Relaxed structures: P42/mnm TaO2(100) on P-6m2 TaN(11-20)

2 cells of TaO2(100) on 2 of TaN(11-20), with [01-1] along [0001]; the film is strained by +2.7% and +0.9% in the plane and −2.5% along its normal. The learned potential PET-MAD placed the film on the substrate, for up to three pairs of terminations. DFT then relaxed up to 6 Å on each side of the interface, with the rest of the substrate held and the rest of the film rigid, and the same atoms of each slab alone.

The interface (16 N, 20 O and 26 Ta atoms), relaxed in r2SCAN+rVV10:
62
Lattice="-5.7615 0 0 -2.8808 -5.0758 0 0 0 38.4" pbc="T T F"
N -7.197 -4.141 7.707
N -4.316 -4.141 7.707
Ta -5.757 -2.665 7.663
Ta -2.876 -2.665 7.663
Ta -8.637 -5.068 8.988
Ta -5.756 -5.068 8.988
N -4.32 -1.694 9.011
N -1.439 -1.694 9.011
N -7.202 -4.232 10.52
N -4.322 -4.232 10.52
Ta -5.759 -2.539 10.504
Ta -2.878 -2.539 10.504
N -4.322 -1.681 11.96
N -1.441 -1.681 11.96
Ta -5.76 0 11.955
Ta -2.879 0 11.955
N -7.203 -4.224 13.424
N -4.32 -4.224 13.424
Ta -5.76 -2.533 13.434
Ta -2.881 -2.534 13.434
Ta -5.762 -5.064 14.897
Ta -2.88 -5.073 14.896
N -4.323 -1.691 14.891
N -1.438 -1.696 14.873
N -7.206 -4.237 16.395
N -4.318 -4.21 16.371
Ta -5.772 -2.522 16.389
Ta -2.865 -2.538 16.383
N -1.49 -1.603 17.619
N -4.237 -1.62 17.687
Ta -5.769 -0.08 17.837
Ta -2.856 -0.035 17.791
O -4.333 -4.396 19.207
Ta -4.114 -2.476 19.576
O -5.712 -1.363 19.574
Ta -8.066 -4.835 20.621
O -3.529 -0.72 20.723
O -2.445 -2.898 20.76
O -5.173 -3.059 21.304
O -0.895 -0.441 21.69
Ta -5.607 -4.795 22.335
Ta -6.907 -2.484 22.286
O -2.855 -1.642 23.375
O -7.245 -4.092 23.53
O -5.743 -1.656 23.812
O -4.373 -4.146 23.864
Ta -8.429 -4.895 24.78
Ta -4.108 -2.357 24.78
O -2.477 -3.109 25.842
O -3.918 -0.571 25.842
O -5.316 -3.083 26.208
O -0.994 -0.545 26.208
Ta -5.568 -4.907 27.19
Ta -7.008 -2.369 27.19
O -7.242 -4.182 28.262
O -2.921 -1.644 28.262
O -4.471 -4.259 28.791
O -5.912 -1.721 28.791
Ta -8.448 -4.916 29.538
Ta -4.126 -2.378 29.538
O -3.067 -3.458 30.758
O -4.508 -0.92 30.758

The strained slab of P42/mnm TaO2(100) alone (20 O and 10 Ta atoms), relaxed in r2SCAN+rVV10:
30
Lattice="-5.7615 0 0 -2.8808 -5.0758 0 0 0 25.6" pbc="T T F"
O -3.59 -3.81 6.959
O -5.155 -1.069 6.964
Ta -4.096 -2.285 7.929
Ta -8.209 -4.705 8.368
O -2.33 -2.724 8.786
O -3.577 -0.537 8.793
O -5.25 -2.979 9.239
O -0.847 -0.388 9.468
Ta -5.62 -4.705 10.405
Ta -6.916 -2.426 10.41
O -2.859 -1.557 11.383
O -7.211 -4.108 11.565
O -4.315 -4.08 11.784
O -5.743 -1.567 11.783
Ta -8.45 -4.843 12.842
Ta -4.129 -2.305 12.842
O -2.498 -3.057 13.904
O -3.938 -0.519 13.904
O -5.336 -3.031 14.27
O -1.015 -0.493 14.27
Ta -5.588 -4.855 15.252
Ta -7.029 -2.317 15.252
O -7.262 -4.13 16.324
O -2.941 -1.592 16.324
O -4.492 -4.207 16.853
O -5.933 -1.669 16.853
Ta -8.468 -4.864 17.599
Ta -4.147 -2.326 17.599
O -3.088 -3.406 18.82
O -4.528 -0.868 18.82
